Relaxed structures: AgMnTiS4

In AgMnTiS4, one Ag atom in 4 was replaced by Cu, Pt or Pb. All runs used one cell of 28 atoms, in which the atoms and the lattice relaxed.

Cu substituting for Ag in AgMnTiS4 (Imma), 1 in 4, spin-polarized, relaxed in PBEsol:
28
Lattice="-6.9942 0 0 0 -7.1422 -0.0004 0 0.0006 9.9821" pbc="T T T"
S -5.483 -1.786 0.126
S -1.512 -1.786 0.126
Ag -3.497 -5.356 1.222
S 0 -3.434 2.321
S 0 -0.135 2.318
Ti -5.258 -1.785 2.617
Ti -1.737 -1.785 2.617
S -3.497 -3.427 2.664
S -3.497 -0.143 2.665
Ag 0 -5.357 3.733
S -5.002 -5.356 5.05
S -1.992 -5.356 5.05
Mn -3.497 -3.528 5.016
S -5.137 -1.785 5.002
S -1.857 -1.785 5.002
Mn -3.497 -0.042 5.017
Cu 0 -1.785 6.276
S -3.497 -7.005 7.354
Ti -5.264 -5.356 7.41
Ti -1.731 -5.356 7.41
S -3.497 -3.708 7.354
S 0 -7.076 7.532
S 0 -3.639 7.529
Ag -3.497 -1.786 8.784
S -5.483 -5.356 9.842
S -1.511 -5.356 9.842
Mn 0 -3.56 9.925
Mn 0 -0.01 9.923

Pt substituting for Ag in AgMnTiS4 (Imma), 1 in 4, spin-polarized, relaxed in PBEsol:
28
Lattice="-7.0245 0 0 0 -7.1728 0.0014 0 -0.002 9.9219" pbc="T T T"
S -5.507 -1.794 0.105
S -1.517 -1.794 0.105
Ag -3.512 -5.38 1.227
S 0 -3.442 2.318
S 0 -0.147 2.323
S -3.512 -3.44 2.642
Ti -5.277 -1.793 2.562
Ti -1.747 -1.793 2.562
S -3.512 -0.148 2.64
Ag 0 -5.378 3.719
S -5.024 -5.381 5.031
S -2.001 -5.381 5.031
Mn -3.512 -3.579 4.981
S -5.059 -1.795 4.974
S -1.965 -1.795 4.974
Mn -3.512 -0.01 4.979
Pt 0 -1.795 6.151
S -3.512 -7.015 7.311
S -3.512 -3.747 7.311
Ti -5.307 -5.381 7.426
Ti -1.717 -5.381 7.426
S 0 -7.083 7.488
S 0 -3.677 7.49
Ag -3.512 -1.794 8.698
S -5.513 -5.381 9.82
S -1.512 -5.381 9.82
Mn 0 -3.582 9.867
Mn 0 -0.009 9.867

Pb substituting for Ag in AgMnTiS4 (Imma), 1 in 4, spin-polarized, relaxed in PBEsol:
28
Lattice="-7.1447 0 0 0 -7.2118 -0.0054 0 0.0077 10.3454" pbc="T T T"
Mn 0 -7.19 0.084
Mn 0 -3.625 0.081
S -5.609 -1.803 0.092
S -1.536 -1.803 0.092
Ag -3.572 -5.406 1.223
S 0 -3.452 2.457
Ti -5.338 -1.803 2.456
Ti -1.807 -1.803 2.456
S 0 -0.157 2.467
S -3.572 -3.458 2.647
S -3.572 -0.149 2.644
Ag 0 -5.409 3.9
S -4.991 -1.805 4.905
S -2.154 -1.805 4.905
Mn -3.572 -7.111 5.123
Mn -3.572 -3.708 5.131
S -5.194 -5.41 5.361
S -1.95 -5.41 5.361
Pb 0 -1.784 6.386
S -3.572 -7.069 7.649
S -3.572 -3.731 7.647
Ti -5.272 -5.4 7.812
Ti -1.873 -5.4 7.812
S 0 -3.823 8.045
S 0 -6.971 8.053
Ag -3.572 -1.797 9.121
S -5.593 -5.399 10.248
S -1.552 -5.399 10.248
